Relaxed surfaces of HfTaC2 (I41/amd)

Miller indices refer to the conventional cell with roughly a = 4.5 Å, c = 9.1 Å. A slab's termination, or an adsorbate's site, needn't be the most stable one. Unless it was free, the lattice is the bulk crystal's, which may come from another functional.

A (100) slab (20 C, 10 Hf and 10 Ta atoms), relaxed in r2SCAN:
40
Lattice="4.5378 0 0 0 9.1021 0 0 0 24.0756" pbc="T T F"
C 1.134 1.178 7.504
C 3.403 3.459 7.496
C 1.134 5.644 7.496
C 3.403 7.924 7.504
Hf 3.403 1.155 7.551
Hf 1.134 7.947 7.551
Ta 1.134 3.432 7.687
Ta 3.403 5.671 7.687
C 3.403 1.119 9.725
C 1.134 3.399 9.739
C 3.403 5.704 9.739
C 1.134 7.983 9.725
Ta 1.134 1.1 9.833
Hf 3.403 3.374 9.834
Hf 1.134 5.728 9.834
Ta 3.403 8.002 9.833
Hf 3.403 1.132 12.038
C 1.134 1.151 12.038
Ta 1.134 3.416 12.038
C 3.403 3.436 12.038
C 1.134 5.666 12.038
Ta 3.403 5.686 12.038
Hf 1.134 7.97 12.038
C 3.403 7.952 12.038
Ta 1.134 1.1 14.242
Hf 3.403 3.374 14.242
Hf 1.134 5.728 14.242
Ta 3.403 8.002 14.242
C 1.134 3.399 14.336
C 3.403 5.704 14.336
C 3.403 1.119 14.351
C 1.134 7.983 14.351
Ta 1.134 3.432 16.389
Ta 3.403 5.671 16.389
Hf 3.403 1.155 16.524
Hf 1.134 7.947 16.524
C 1.134 1.178 16.571
C 3.403 3.459 16.579
C 1.134 5.644 16.579
C 3.403 7.924 16.571

A (001) slab (12 C, 6 Hf and 6 Ta atoms), relaxed in r2SCAN:
24
Lattice="4.5378 0 0 0 4.5378 0 0 0 26.4152" pbc="T T F"
C 0 1.134 7.522
C 2.269 3.403 7.497
Hf 0 3.403 7.581
Ta 2.269 1.134 7.674
Ta 0 1.134 9.816
C 2.269 1.134 9.752
C 0 3.403 9.79
Hf 2.269 3.403 9.844
C 0 1.134 12.06
Hf 2.269 1.134 12.068
Ta 0 3.403 12.069
C 2.269 3.403 12.097
Hf 0 1.134 14.347
C 0 3.403 14.318
Ta 2.269 3.403 14.346
C 2.269 1.134 14.355
Ta 2.269 1.134 16.599
Hf 0 3.403 16.571
C 2.269 3.403 16.625
C 0 1.134 16.663
Ta 0 1.134 18.741
Hf 2.269 3.403 18.834
C 2.269 1.134 18.894
C 0 3.403 18.918

A (301) slab (28 C, 14 Hf and 14 Ta atoms), relaxed in r2SCAN:
56
Lattice="4.5378 0 0 -2.2689 13.8404 0 0 0 25.0719" pbc="T T F"
Hf 1.135 1.378 7.497
C 3.403 1.359 7.526
C 1.134 3.461 7.879
Ta 3.404 3.447 8.09
C 3.403 5.62 8.237
Ta 1.135 5.616 8.463
Hf -1.134 7.84 8.703
C 1.135 7.812 8.665
C -1.134 10.12 8.991
Hf 1.135 10.073 9.069
C 1.134 12.314 9.311
Ta -1.134 12.224 9.505
Ta 3.403 0.609 9.55
C 1.135 0.71 9.577
C 3.404 3.002 10.089
Hf 1.135 2.991 10.174
C 1.135 5.274 10.495
Hf 3.404 5.288 10.597
C -1.134 7.51 10.869
Ta 1.135 7.504 10.942
C 1.135 9.707 11.209
Ta -1.134 9.679 11.311
C -1.134 11.947 11.547
Hf 1.135 11.966 11.626
Hf 1.134 0.383 11.914
C 3.403 0.393 11.908
C 1.134 2.627 12.328
Ta 3.403 2.607 12.331
Ta 1.134 4.884 12.741
C 3.404 4.864 12.744
Hf -1.134 7.108 13.158
C 1.134 7.098 13.164
Hf 1.134 9.366 13.446
C -1.135 9.384 13.525
Ta -1.135 11.652 13.76
C 1.134 11.624 13.863
Ta 1.134 13.828 14.13
C -1.134 13.822 14.203
Hf 1.134 2.203 14.475
C 3.403 2.217 14.577
Hf 3.403 4.5 14.898
C 1.134 4.489 14.983
C 3.403 6.781 15.495
Ta 1.135 6.882 15.522
Ta -1.135 9.107 15.567
C 1.135 9.017 15.761
Hf 1.134 11.258 16.003
C -1.134 11.211 16.081
Hf -1.135 13.492 16.369
C 1.134 13.519 16.406
Ta 3.403 1.875 16.609
C 1.134 1.872 16.835
Ta 1.134 4.044 16.982
C 3.404 4.03 17.193
C 1.134 6.132 17.546
Hf 3.403 6.113 17.575

A (301) slab (28 C, 14 Hf and 14 Ta atoms), relaxed in r2SCAN:
56
Lattice="4.5378 0 0 -2.2689 13.8404 0 0 0 25.078" pbc="T T F"
C 1.13 1.702 7.4
Ta 3.406 1.803 7.617
C 3.403 3.795 7.903
Hf 1.135 3.867 7.966
C 1.135 6.082 8.263
Hf 3.404 6.07 8.36
C -1.134 8.276 8.683
Ta 1.135 8.222 8.864
C 1.134 10.402 8.999
Ta -1.134 10.394 9.203
C -1.134 12.597 9.35
Hf 1.135 12.586 9.367
Hf 1.135 1.038 9.592
C 3.404 1.141 9.589
C 1.134 3.427 10.091
Ta 3.404 3.403 10.195
C 3.404 5.615 10.495
Ta 1.135 5.611 10.624
C 1.135 7.84 10.896
Hf -1.134 7.829 10.987
C -1.134 10.102 11.249
Hf 1.135 10.091 11.329
C 1.135 12.356 11.521
Ta -1.134 12.361 11.608
C 1.134 0.728 11.857
Ta 3.404 0.739 11.891
Hf 1.135 2.973 12.303
C 3.403 2.989 12.318
C 1.135 5.246 12.76
Hf 3.403 5.262 12.775
C -1.134 7.507 13.221
Ta 1.134 7.496 13.187
Ta -1.135 9.715 13.47
C 1.134 9.72 13.557
Hf 1.134 11.985 13.749
C -1.135 11.973 13.829
Hf 1.134 0.406 14.091
C 3.403 0.395 14.182
Ta 3.403 2.624 14.454
C 1.134 2.62 14.583
Ta 1.134 4.833 14.883
C 3.403 4.808 14.987
C 1.134 7.094 15.489
Hf -1.135 7.197 15.486
C -1.135 9.479 15.728
Hf 1.134 9.489 15.711
Ta -1.135 11.682 15.875
C 1.134 11.674 16.079
Ta 3.403 0.013 16.214
C -1.135 13.8 16.395
Hf 1.134 2.165 16.718
C 3.403 2.153 16.815
Hf 3.403 4.368 17.112
C 1.135 4.44 17.175
Ta 1.132 6.432 17.461
C 3.408 6.533 17.678
